Relaxed structures: Fm-3m CaF2(111) on R-3m Ba3Nb2O8(0001)

7 cells of CaF2(111) on 3 of Ba3Nb2O8(0001), with [12-3] along [10-10]; the film is strained by +2.5% and +2.5% in the plane and −2.4% along its normal. The learned potential PET-MAD placed the film on the substrate, for up to three pairs of terminations. DFT then relaxed up to 6 Å on each side of the interface, with the rest of the substrate held and the rest of the film rigid, and the same atoms of each slab alone.

The interface (27 Ba, 42 Ca, 84 F, 18 Nb and 72 O atoms), relaxed in r2SCAN+rVV10:
243
Lattice="0 10.4028 0 -9.0091 -5.2014 0 0 0 53.76" pbc="T T F"
Ba -6.009 -0.001 7.445
Ba -0.003 -0.001 7.445
Ba -3.006 5.2 7.445
O -7.261 -2.261 8.047
O -3.414 0.047 8.023
O -7.341 2.223 8.037
O -1.335 2.223 8.037
O -4.258 2.94 8.047
O -6.417 5.249 8.023
O -0.411 5.249 8.023
O -4.338 7.424 8.037
O -1.255 8.142 8.047
Nb -3.003 1.732 8.657
Nb -6.006 6.933 8.657
Nb 0 6.933 8.657
O -5.997 -0.011 9.88
O -9.001 5.19 9.88
O -2.994 5.19 9.88
Ba -3.01 -1.724 10.095
Ba -6.013 3.478 10.095
Ba -0.007 3.478 10.095
O -9.002 1.703 10.503
O -2.996 1.703 10.503
O -5.999 6.904 10.503
Nb -6.006 0 11.726
Nb 0 0 11.726
Nb -3.003 5.202 11.726
O -7.514 -0.871 12.34
O -4.498 -0.871 12.34
O -1.508 -0.871 12.34
O -6.006 1.741 12.34
O 0 1.741 12.34
O -7.501 4.331 12.34
O -4.511 4.331 12.34
O -1.495 4.331 12.34
O -3.003 6.943 12.34
Ba -6.006 -3.468 13.037
Ba -3.003 1.734 13.037
Ba 0 6.935 13.037
Ba -3.003 -1.734 14.432
Ba -6.006 3.468 14.432
Ba 0 3.468 14.432
O -7.501 -4.331 15.128
O -6.006 -1.741 15.128
O -7.514 0.871 15.128
O -4.498 0.871 15.128
O -1.508 0.871 15.128
O -3.003 3.46 15.128
O -4.511 6.072 15.128
O -1.495 6.072 15.128
O 0 8.662 15.128
Nb -6.006 0 15.753
Nb 0 0 15.753
Nb -3.003 5.201 15.753
O -3.003 -1.734 16.992
O -6.006 3.468 16.992
O 0 3.468 16.992
Ba -6.006 -3.468 17.293
Ba -3.003 1.734 17.293
Ba 0 6.935 17.293
O -6.006 0 17.593
O 0 0 17.593
O -3.003 5.201 17.593
Nb -3.003 -1.734 18.832
Nb -6.006 3.468 18.832
Nb 0 3.468 18.832
O -7.501 -2.604 19.457
O -4.511 -2.604 19.457
O -3.003 0.007 19.457
O -7.514 2.597 19.457
O -4.498 2.597 19.457
O -1.508 2.597 19.457
O -6.006 5.209 19.457
O 0 5.209 19.457
O -1.495 7.798 19.457
Ba -6.006 0 20.153
Ba 0 0 20.153
Ba -3.003 5.201 20.153
Ba -6.006 -3.468 21.548
Ba -3.003 1.734 21.548
Ba 0 6.935 21.548
O -7.501 -0.863 22.244
O -4.511 -0.863 22.244
O -1.495 -0.863 22.244
O -6.006 1.726 22.244
O 0 1.726 22.244
O -7.514 4.338 22.244
O -4.498 4.338 22.244
O -1.508 4.338 22.244
O -3.003 6.928 22.244
Nb -9.003 -1.74 22.869
Nb -6.029 3.474 22.858
Nb -3.003 8.665 22.868
O -6.429 -3.701 24.086
O -0.266 7.273 24.127
O -2.269 1.258 24.4
Ba -8.928 5.167 24.371
Ba -2.905 5.342 24.407
Ba -5.967 0.036 24.54
O -8.998 -1.643 24.707
O -6.311 3.413 24.669
O -3.213 8.485 24.686
Nb -6.123 6.853 25.909
O -3.583 3.386 25.971
Nb -0.12 7.12 25.972
Nb -2.81 1.742 26.114
O -4.502 6.151 26.411
O -6.177 -1.782 26.485
O -7.499 1.198 26.511
O -1.407 5.93 26.531
O -4.163 0.594 26.611
O -7.372 5.856 26.811
O -0.521 8.723 26.799
Ba -8.787 -1.359 27.134
Ba -5.889 3.513 27.071
Ba -3.247 8.466 27.14
O -1.525 1.858 27.491
F -3.678 3.318 29.341
F -2.305 -0.61 29.388
F -4.675 7.112 29.392
F -8.45 -2.507 29.5
F -7.163 3.919 29.455
F -0.789 6.207 29.497
F -6.038 0.32 29.66
Ca -1.743 1.733 29.799
Ca -6.873 6.271 30.108
Ca -0.412 8.475 30.079
Ca -3.012 5.482 30.177
Ca -4.357 -1.148 30.367
Ca -8.125 -0.367 30.399
Ca -5.553 2.483 30.394
F -0.023 0.303 30.755
F -1.352 3.972 30.875
F -6.417 -1.938 31.046
F -3.805 1.06 30.971
F -7.73 1.832 31.046
F -5.153 4.828 30.967
F -2.582 7.692 30.955
F -0.443 8.519 32.447
F -1.696 1.774 32.494
F -2.998 5.484 32.499
F -6.912 6.233 32.458
F -4.277 -1.173 32.596
F -8.188 -0.439 32.602
F -5.555 2.543 32.607
Ca -0.026 0.319 33.193
Ca -1.322 3.967 33.235
Ca -6.452 -1.948 33.312
Ca -3.801 1.055 33.288
Ca -7.749 1.825 33.316
Ca -5.161 4.791 33.27
Ca -2.55 7.724 33.255
F -8.581 -2.682 34.013
F -2.129 -0.449 34.016
F -6.016 0.305 34.007
F -3.426 3.281 34.017
F -7.311 4.034 34.006
F -0.87 6.269 34.006
F -4.732 6.979 34.001
F -6.439 -1.926 35.587
F -0.004 0.304 35.587
F -3.865 1.047 35.587
F -7.726 1.79 35.587
F -1.291 4.019 35.587
F -5.152 4.762 35.587
F -2.578 7.734 35.587
Ca -8.584 -2.669 36.327
Ca -2.149 -0.44 36.327
Ca -6.01 0.303 36.327
Ca -3.436 3.275 36.327
Ca -7.297 4.018 36.327
Ca -0.862 6.247 36.327
Ca -4.723 6.991 36.327
F -4.294 -1.183 37.067
F -8.155 -0.439 37.067
F -1.72 1.79 37.067
F -5.581 2.533 37.067
F -3.007 5.505 37.067
F -6.868 6.248 37.067
F -0.433 8.477 37.067
F -8.584 -2.669 38.646
F -2.149 -0.44 38.646
F -6.01 0.304 38.646
F -3.436 3.276 38.646
F -7.297 4.019 38.646
F -0.862 6.248 38.646
F -4.723 6.991 38.646
Ca -4.294 -1.183 39.385
Ca -8.155 -0.44 39.385
Ca -1.72 1.789 39.385
Ca -5.581 2.532 39.385
Ca -3.007 5.505 39.385
Ca -6.868 6.247 39.385
Ca -0.433 8.477 39.385
F -6.439 -1.925 40.126
F -0.004 0.304 40.126
F -3.865 1.047 40.126
F -7.726 1.79 40.126
F -1.291 4.019 40.126
F -5.152 4.762 40.126
F -2.578 7.734 40.126
F -4.293 -1.183 41.706
F -8.154 -0.44 41.706
F -1.719 1.789 41.706
F -5.58 2.532 41.706
F -3.006 5.504 41.706
F -6.867 6.247 41.706
F -0.432 8.476 41.706
Ca -6.441 -1.926 42.45
Ca -0.006 0.303 42.45
Ca -3.867 1.046 42.45
Ca -7.728 1.789 42.45
Ca -1.293 4.018 42.45
Ca -5.154 4.761 42.45
Ca -2.58 7.733 42.45
F -8.582 -2.668 43.196
F -2.147 -0.439 43.196
F -6.008 0.304 43.196
F -3.434 3.276 43.196
F -7.295 4.019 43.196
F -0.86 6.249 43.196
F -4.721 6.992 43.196
F -6.435 -1.925 44.745
F 0 0.304 44.745
F -3.861 1.047 44.745
F -7.722 1.79 44.745
F -1.287 4.019 44.745
F -5.148 4.762 44.745
F -2.574 7.735 44.745
Ca -8.58 -2.671 45.499
Ca -2.145 -0.442 45.499
Ca -6.006 0.301 45.499
Ca -3.432 3.274 45.499
Ca -7.293 4.017 45.499
Ca -0.858 6.246 45.499
Ca -4.719 6.989 45.499
F -4.289 -1.179 46.261
F -8.15 -0.436 46.261
F -1.715 1.793 46.261
F -5.576 2.536 46.261
F -3.002 5.508 46.261
F -6.863 6.251 46.261
F -0.428 8.481 46.261

The strained slab of Fm-3m CaF2(111) alone (42 Ca and 84 F atoms), relaxed in r2SCAN+rVV10:
126
Lattice="0 10.4028 0 -9.0091 -5.2014 0 0 0 30.24" pbc="T T F"
F -8.573 -2.675 6.718
F -2.14 -0.446 6.714
F -6.002 0.297 6.714
F -3.428 3.268 6.716
F -7.29 4.011 6.714
F -0.855 6.242 6.715
F -4.714 6.983 6.714
Ca -4.287 -1.192 7.477
Ca -8.147 -0.446 7.477
Ca -1.714 1.782 7.478
Ca -5.575 2.525 7.477
Ca -2.998 5.497 7.476
Ca -6.861 6.24 7.478
Ca -0.427 8.472 7.477
F -9.006 -4.904 8.232
F -6.43 -1.932 8.232
F -3.855 1.036 8.233
F -7.718 1.782 8.232
F -1.284 4.009 8.232
F -5.144 4.754 8.232
F -2.571 7.729 8.233
F -4.289 -1.189 9.783
F -8.151 -0.449 9.781
F -1.715 1.782 9.782
F -5.576 2.525 9.779
F -3.002 5.498 9.78
F -6.865 6.242 9.781
F -0.428 8.47 9.78
Ca -6.439 -1.933 10.527
Ca -0.003 0.296 10.527
Ca -3.863 1.038 10.527
Ca -7.725 1.782 10.527
Ca -1.29 4.012 10.528
Ca -5.15 4.754 10.527
Ca -2.577 7.726 10.527
F -8.58 -2.675 11.271
F -2.145 -0.447 11.271
F -6.005 0.297 11.271
F -3.432 3.27 11.27
F -7.294 4.011 11.27
F -0.859 6.241 11.271
F -4.719 6.984 11.27
F -6.438 -1.932 12.852
F -0.003 0.297 12.852
F -3.864 1.04 12.852
F -7.725 1.783 12.852
F -1.29 4.012 12.852
F -5.151 4.755 12.852
F -2.577 7.727 12.852
Ca -8.582 -2.676 13.592
Ca -2.147 -0.447 13.592
Ca -6.008 0.296 13.592
Ca -3.434 3.268 13.592
Ca -7.295 4.011 13.592
Ca -0.861 6.241 13.592
Ca -4.721 6.984 13.592
F -4.293 -1.189 14.332
F -8.154 -0.446 14.332
F -1.719 1.783 14.332
F -5.58 2.526 14.332
F -3.006 5.498 14.332
F -6.867 6.241 14.332
F -0.432 8.47 14.332
F -8.583 -2.675 15.911
F -2.148 -0.446 15.911
F -6.009 0.297 15.911
F -3.435 3.269 15.911
F -7.296 4.012 15.911
F -0.861 6.241 15.911
F -4.722 6.984 15.911
Ca -4.293 -1.19 16.651
Ca -8.153 -0.447 16.651
Ca -1.718 1.782 16.651
Ca -5.58 2.525 16.651
Ca -3.006 5.498 16.651
Ca -6.867 6.241 16.651
Ca -0.431 8.47 16.651
F -6.438 -1.932 17.391
F -0.003 0.297 17.391
F -3.864 1.04 17.391
F -7.725 1.783 17.391
F -1.29 4.012 17.391
F -5.151 4.755 17.391
F -2.577 7.727 17.391
F -4.292 -1.19 18.971
F -8.153 -0.447 18.971
F -1.718 1.782 18.971
F -5.579 2.525 18.971
F -3.005 5.497 18.971
F -6.866 6.24 18.971
F -0.431 8.47 18.971
Ca -6.439 -1.933 19.715
Ca -0.004 0.296 19.715
Ca -3.865 1.039 19.715
Ca -7.726 1.782 19.715
Ca -1.291 4.011 19.715
Ca -5.152 4.754 19.715
Ca -2.578 7.727 19.715
F -8.58 -2.675 20.461
F -2.145 -0.446 20.461
F -6.006 0.297 20.461
F -3.432 3.27 20.461
F -7.293 4.013 20.461
F -0.858 6.242 20.461
F -4.719 6.985 20.461
F -9.007 -4.904 22.01
F -6.433 -1.932 22.01
F -3.859 1.04 22.01
F -7.72 1.783 22.01
F -1.285 4.012 22.01
F -5.146 4.755 22.01
F -2.572 7.728 22.01
Ca -8.579 -2.678 22.764
Ca -2.144 -0.448 22.764
Ca -6.005 0.295 22.764
Ca -3.431 3.267 22.764
Ca -7.292 4.01 22.764
Ca -0.857 6.239 22.764
Ca -4.718 6.982 22.764
F -4.287 -1.186 23.526
F -8.148 -0.443 23.526
F -1.713 1.786 23.526
F -5.574 2.529 23.526
F -3 5.502 23.526
F -6.861 6.245 23.526
F -0.426 8.474 23.526
